Relaxed point defects in Ta5B6 (Cmmm)

Each is one defect in a periodic cell, named by the atoms that it adds and removes. Nearby atoms may have rearranged, and its site needn't be the most stable one. Unless it was free, the lattice is the bulk crystal's, which may come from another functional.

Cd in place of one Ta atom (B54CdTa44), relaxed in r2SCAN:
99
Lattice="9.4261 0 0 0 0 -9.8632 -4.7131 11.3283 0" pbc="T T T"
Ta 3.144 0.003 -9.859
Ta 6.288 0.004 -9.859
Ta 4.716 2.589 -9.856
Ta 4.716 11.313 -9.859
B 1.572 0.887 -8.218
B 4.716 0.9 -8.218
B 7.859 0.887 -8.218
B 0.002 1.759 -8.218
B 3.141 1.871 -8.218
B 6.29 1.871 -8.218
Cd 0.003 4.327 -8.218
Ta 3.122 4.408 -8.218
Ta 6.309 4.407 -8.218
Ta -1.558 6.917 -8.218
Ta 1.563 6.917 -8.218
Ta 4.716 6.916 -8.218
B -1.564 9.455 -8.218
B 1.569 9.455 -8.218
B 4.716 9.45 -8.218
B -3.135 10.422 -8.218
B 0.003 10.43 -8.218
B 3.14 10.422 -8.218
Ta 3.144 0.003 -6.577
Ta 6.288 0.003 -6.578
Ta 1.579 2.574 -6.559
Ta 4.716 2.589 -6.581
Ta 7.852 2.574 -6.559
B 4.716 5.141 -6.574
B 0.002 6.233 -6.55
B 3.149 6.195 -6.566
B 6.283 6.195 -6.566
Ta -3.135 8.734 -6.574
Ta 0.003 8.749 -6.563
Ta 3.14 8.734 -6.574
Ta 4.716 11.313 -6.578
B -1.596 5.178 -6.531
B 1.602 5.178 -6.531
B 1.573 0.899 -4.934
B 4.716 0.905 -4.933
B 7.858 0.899 -4.934
B 0.003 1.87 -4.92
B 3.143 1.873 -4.936
B 6.288 1.873 -4.936
Ta 0.002 4.397 -4.903
Ta 3.149 4.409 -4.923
Ta 6.282 4.409 -4.923
Ta -1.567 6.935 -4.922
Ta 1.572 6.935 -4.922
Ta 4.716 6.931 -4.924
B -1.569 9.467 -4.93
B 1.574 9.467 -4.93
B 4.716 9.455 -4.936
B -3.138 10.432 -4.93
B 0.003 10.439 -4.933
B 3.143 10.433 -4.93
Ta 3.148 0.009 -3.287
Ta 6.283 0.009 -3.287
Ta 1.577 2.587 -3.287
Ta 4.716 2.599 -3.287
Ta 7.854 2.587 -3.287
B -1.572 5.14 -3.287
B 1.577 5.14 -3.287
B 4.716 5.141 -3.287
B 0.002 6.197 -3.287
B 3.15 6.19 -3.287
B 6.281 6.19 -3.287
Ta -3.141 8.745 -3.287
Ta 3.146 8.745 -3.287
Ta 0.003 8.751 -3.287
Ta -4.711 11.323 -3.287
B 0.003 1.87 -1.654
Ta 0.003 4.397 -1.67
Ta 3.149 4.409 -1.65
Ta 6.282 4.409 -1.65
Ta -1.567 6.935 -1.652
Ta 1.572 6.935 -1.652
B 1.573 0.899 -1.639
B 4.716 0.905 -1.641
B 7.858 0.899 -1.639
B 3.143 1.873 -1.638
B 6.288 1.873 -1.638
Ta 4.716 6.931 -1.65
B -1.569 9.467 -1.643
B 1.574 9.467 -1.643
B 4.716 9.455 -1.637
B -3.138 10.433 -1.644
B 0.003 10.439 -1.641
B 3.143 10.433 -1.644
Ta 1.579 2.574 -0.014
Ta 7.852 2.574 -0.014
B 4.716 5.141 0
B -1.596 5.178 -0.043
B 1.602 5.178 -0.043
B 0.002 6.233 -0.023
B 3.149 6.195 -0.007
B 6.283 6.195 -0.007
Ta -3.135 8.734 0
Ta 0.003 8.749 -0.011
Ta 3.14 8.734 0

Cd in place of one B atom (B53CdTa45), relaxed in r2SCAN:
99
Lattice="9.4261 0 0 0 0 -9.8632 -4.7131 11.3283 0" pbc="T T T"
B 1.779 0.81 -8.219
B 7.647 0.81 -8.219
B 4.713 0.899 -8.219
Cd 0 1.923 -8.219
B 3.174 1.872 -8.219
B 6.253 1.872 -8.219
Ta 3.149 4.412 -8.219
Ta 6.277 4.412 -8.219
Ta 0 4.542 -8.219
Ta -1.579 6.937 -8.219
Ta 1.579 6.937 -8.219
Ta 4.713 6.935 -8.219
B -1.562 9.438 -8.219
B 1.562 9.438 -8.219
B 4.713 9.471 -8.219
B -3.117 10.418 -8.219
B 0 10.426 -8.219
B 3.117 10.418 -8.219
Ta 4.713 2.586 -6.56
B 4.713 5.147 -6.573
B -1.583 5.15 -6.567
B 1.583 5.15 -6.567
B 0 6.222 -6.56
B 3.144 6.2 -6.572
B 6.282 6.2 -6.572
Ta -3.139 8.733 -6.57
Ta 0 8.732 -6.568
Ta 3.139 8.733 -6.57
Ta -1.553 11.314 -6.552
Ta 1.553 11.314 -6.552
Ta 1.687 2.646 -6.459
Ta 7.739 2.646 -6.459
Ta 4.713 11.25 -6.474
B 1.574 0.89 -4.919
B 4.713 0.886 -4.916
B 7.852 0.89 -4.919
B 3.163 1.846 -4.899
B 6.263 1.846 -4.899
B 0 1.869 -4.935
Ta 0 4.414 -4.932
Ta 3.152 4.417 -4.916
Ta 6.274 4.417 -4.916
Ta -1.574 6.929 -4.925
Ta 1.574 6.929 -4.925
Ta 4.713 6.932 -4.928
B 4.713 9.443 -4.914
B -1.569 9.45 -4.925
B 1.569 9.45 -4.925
B -3.137 10.42 -4.919
B 0 10.414 -4.918
B 3.137 10.42 -4.919
Ta 0 0.002 -3.288
Ta 1.574 2.591 -3.288
Ta 4.713 2.596 -3.288
Ta 7.852 2.591 -3.288
B -1.571 5.144 -3.288
B 1.571 5.144 -3.288
B 4.713 5.151 -3.288
B 0 6.199 -3.288
B 3.142 6.208 -3.288
B 6.284 6.208 -3.288
Ta -3.138 8.731 -3.288
Ta 0 8.728 -3.288
Ta 3.138 8.731 -3.288
Ta -1.565 11.316 -3.288
Ta 1.565 11.316 -3.288
B 1.574 0.89 -1.657
B 4.713 0.886 -1.66
B 7.852 0.89 -1.657
B 3.163 1.846 -1.676
B 6.263 1.846 -1.676
Ta 3.152 4.417 -1.659
Ta 6.274 4.417 -1.659
Ta -1.574 6.929 -1.65
Ta 1.574 6.929 -1.65
B 4.713 9.443 -1.661
B -1.569 9.45 -1.651
B 1.569 9.45 -1.651
B -3.137 10.42 -1.657
B 0 10.414 -1.658
B 3.137 10.42 -1.657
B 0 1.869 -1.641
Ta 0 4.414 -1.644
Ta 4.713 6.932 -1.648
Ta 1.687 2.646 -0.117
Ta 7.739 2.646 -0.117
Ta 4.713 11.25 -0.102
Ta 4.713 2.586 -0.015
B 4.713 5.147 -0.002
B -1.583 5.15 -0.009
B 1.583 5.15 -0.009
B 0 6.222 -0.016
B 3.144 6.2 -0.003
B 6.282 6.2 -0.003
Ta -3.139 8.733 -0.005
Ta 0 8.732 -0.007
Ta 3.139 8.733 -0.005
Ta -1.553 11.314 -0.024
Ta 1.553 11.314 -0.024
